Relaxed structures: P21/c La2SiO5(100) on Fm-3m SrO(100)

1 cell of La2SiO5(100) on 4 of SrO(100), with [010] along [011]; the film is strained by +3.9% and −2.9% in the plane and −0.3% along its normal. The learned potential PET-MAD placed the film on the substrate, for up to three pairs of terminations. DFT then relaxed up to 6 Å on each side of the interface, with the rest of the substrate held and the rest of the film rigid, and the same atoms of each slab alone.

The interface (24 La, 88 O, 12 Si and 28 Sr atoms), relaxed in r2SCAN+rVV10:
152
Lattice="7.2816 0 0 0 7.2816 0 0 0 56" pbc="T T F"
Sr 0 0 6.946
Sr 3.64 0 6.946
Sr 0 3.641 6.946
Sr 3.64 3.641 6.946
O 1.819 1.816 7.017
O 5.46 1.816 7.017
O 1.819 5.457 7.017
O 5.46 5.457 7.017
O 3.639 0.001 9.498
O 7.28 0.001 9.498
Sr 1.821 1.822 9.496
Sr 5.462 1.822 9.496
O 3.639 3.642 9.498
O 7.28 3.642 9.498
Sr 1.821 5.463 9.496
Sr 5.462 5.463 9.496
Sr 0 0 12.078
Sr 3.641 0 12.078
O 1.82 1.82 12.078
O 5.461 1.82 12.078
Sr 0 3.641 12.078
Sr 3.641 3.641 12.078
O 1.82 5.461 12.078
O 5.461 5.461 12.078
O 0 0 14.652
O 3.641 0 14.652
Sr 1.82 1.82 14.652
Sr 5.461 1.82 14.652
O 0 3.641 14.652
O 3.641 3.641 14.652
Sr 1.82 5.461 14.652
Sr 5.461 5.461 14.652
Sr 0 0 17.227
Sr 3.641 0 17.227
O 1.82 1.82 17.227
O 5.461 1.82 17.227
Sr 0 3.641 17.227
Sr 3.641 3.641 17.227
O 1.82 5.461 17.227
O 5.461 5.461 17.227
O 3.625 0.001 19.771
Sr 1.762 1.83 19.792
Sr 5.513 1.804 19.798
O 3.663 3.641 19.771
O 7.266 3.637 19.816
Sr 1.774 5.445 19.798
Sr 5.524 5.471 19.795
O 0.02 7.276 19.818
Sr 3.583 0.011 22.165
O 1.869 1.902 22.19
Sr 3.705 3.648 22.162
O 5.42 5.541 22.199
O 5.298 1.764 22.563
O 1.999 5.404 22.561
Sr 0.001 3.598 22.735
Sr 0.015 7.236 22.73
O 7.225 1.773 24.718
O 0.095 5.419 24.727
O 2.32 0.429 24.947
La 4.75 1.699 24.925
La 2.574 5.346 24.925
O 5.009 4.064 24.98
Si 1.343 1.62 25.51
O 2.326 2.958 25.52
Si 5.981 5.267 25.528
O 4.993 6.599 25.532
O 0.989 1.419 27.127
O 6.341 5.08 27.146
O 4.632 1.733 27.283
O 2.696 5.394 27.281
La 2.765 3.035 28.048
La 4.562 6.682 28.067
La 6.448 2.716 28.38
La 0.889 6.355 28.397
O 0.954 4.037 29.236
O 4.513 4.254 29.249
O 6.379 0.404 29.258
O 2.803 0.66 29.273
O 6.013 2.872 30.818
Si 4.885 4.076 30.835
O 1.396 6.455 30.831
Si 2.426 0.461 30.857
O 1.51 1.691 31.431
O 5.687 5.386 31.396
La 0.757 4.199 31.645
La 6.545 0.575 31.654
O 3.712 0.305 31.813
O 3.616 3.788 31.78
O 7.24 6.041 33.428
O 0.05 2.557 33.458
La 2.91 2.147 33.594
La 4.411 5.771 33.587
O 5.263 0.957 33.847
O 2.163 4.654 33.809
Si 6.066 2.268 34.406
O 4.939 3.474 34.424
Si 1.246 5.883 34.384
O 2.276 7.17 34.41
O 6.442 2.093 35.993
O 2.746 2.297 36.001
O 0.878 5.667 35.969
O 4.568 5.939 35.983
La 4.561 3.622 36.887
La 2.74 7.26 36.865
La 0.93 3.29 37.145
La 6.389 6.925 37.123
O 0.922 0.976 38.005
O 4.511 1.177 38.016
O 6.385 4.613 38.027
O 2.792 4.883 38.039
Si 4.885 1 39.603
O 1.396 3.379 39.598
Si 2.426 4.667 39.624
O 6.013 7.078 39.586
O 5.687 2.31 40.163
O 1.51 5.896 40.199
La 0.757 1.123 40.413
La 6.545 4.78 40.422
O 3.616 0.712 40.547
O 3.712 4.51 40.58
O 7.24 2.965 42.195
O 0.05 6.762 42.225
La 4.411 2.695 42.355
La 2.91 6.353 42.362
O 2.163 1.579 42.577
O 5.263 5.163 42.615
O 4.939 0.398 43.192
Si 1.246 2.808 43.151
O 2.276 4.094 43.177
Si 6.066 6.473 43.173
O 0.844 2.612 44.722
O 4.578 2.865 44.744
O 6.462 6.299 44.747
O 2.712 6.517 44.763
La 4.481 0.549 45.64
La 2.804 4.192 45.622
La 0.912 0.255 45.937
La 6.383 3.886 45.916
O 6.31 1.526 46.785
O 2.64 1.868 46.782
O 0.982 5.144 46.783
O 4.656 5.485 46.763
O 1.38 0.299 48.408
Si 2.363 1.647 48.425
O 5.928 3.944 48.407
Si 4.932 5.282 48.409
La 6.166 1.56 49.027
O 1.345 2.794 49.002
O 3.467 5.11 49.048
La 1.129 5.191 49.023
O 5.943 6.447 48.967
O 3.827 1.476 49.068

The strained slab of P21/c La2SiO5(100) alone (24 La, 60 O and 12 Si atoms), relaxed in r2SCAN+rVV10:
96
Lattice="7.2816 0 0 0 7.2816 0 0 0 38.4" pbc="T T F"
O 7.125 1.767 7.106
O 0.213 5.411 7.121
O 2.331 0.454 7.186
La 4.795 1.694 7.192
O 5.013 4.087 7.218
La 2.544 5.342 7.196
Si 1.305 1.602 7.763
O 2.299 2.949 7.771
Si 6.033 5.248 7.779
O 5.032 6.589 7.775
O 1.029 1.388 9.406
O 4.643 1.718 9.432
O 6.312 5.052 9.424
O 2.699 5.38 9.434
La 2.766 3.002 10.254
La 4.573 6.649 10.273
La 6.466 2.71 10.568
La 0.883 6.349 10.586
O 0.968 4.02 11.429
O 4.503 4.237 11.449
O 6.378 0.388 11.451
O 2.828 0.644 11.473
O 6.02 2.857 13.014
Si 4.891 4.061 13.031
O 1.403 6.44 13.026
Si 2.432 0.446 13.052
O 1.516 1.675 13.627
O 5.693 5.37 13.591
La 6.552 0.559 13.85
La 0.764 4.184 13.841
O 3.719 0.289 14.008
O 3.622 3.772 13.975
O 7.247 6.026 15.623
O 0.057 2.541 15.653
La 2.917 2.132 15.79
La 4.417 5.755 15.783
O 5.27 0.942 16.043
O 2.169 4.639 16.005
Si 6.072 2.252 16.601
O 4.946 3.458 16.62
Si 1.252 5.868 16.579
O 2.283 7.155 16.605
O 6.449 2.078 18.188
O 2.753 2.282 18.197
O 0.885 5.652 18.164
O 4.575 5.923 18.179
La 4.568 3.606 19.082
La 2.747 7.244 19.06
La 0.937 3.274 19.341
La 6.396 6.91 19.319
O 0.929 0.961 20.2
O 4.518 1.162 20.211
O 6.392 4.598 20.222
O 2.799 4.868 20.234
Si 4.891 0.985 21.798
O 1.403 3.364 21.794
Si 2.432 4.652 21.819
O 6.02 7.063 21.781
O 5.693 2.295 22.359
O 1.516 5.881 22.394
La 0.764 1.108 22.608
La 6.552 4.765 22.617
O 3.622 0.696 22.743
O 3.719 4.495 22.776
O 7.247 2.95 24.391
O 0.057 6.747 24.421
La 4.417 2.679 24.55
La 2.917 6.337 24.558
O 2.169 1.563 24.772
O 5.27 5.147 24.81
Si 1.252 2.792 25.347
O 4.946 0.382 25.387
O 2.283 4.079 25.373
Si 6.072 6.458 25.369
O 0.85 2.597 26.918
O 4.585 2.85 26.939
O 6.469 6.284 26.942
O 2.718 6.501 26.958
La 4.488 0.533 27.835
La 2.811 4.176 27.818
La 0.918 0.239 28.132
La 6.39 3.871 28.112
O 6.317 1.51 28.98
O 2.646 1.853 28.977
O 0.989 5.128 28.979
O 4.663 5.469 28.958
O 1.387 0.284 30.604
Si 2.37 1.632 30.62
O 5.935 3.929 30.603
Si 4.939 5.267 30.604
La 6.173 1.545 31.222
O 1.352 2.779 31.197
O 3.474 5.095 31.244
La 1.136 5.175 31.218
O 5.95 6.431 31.163
O 3.833 1.461 31.263
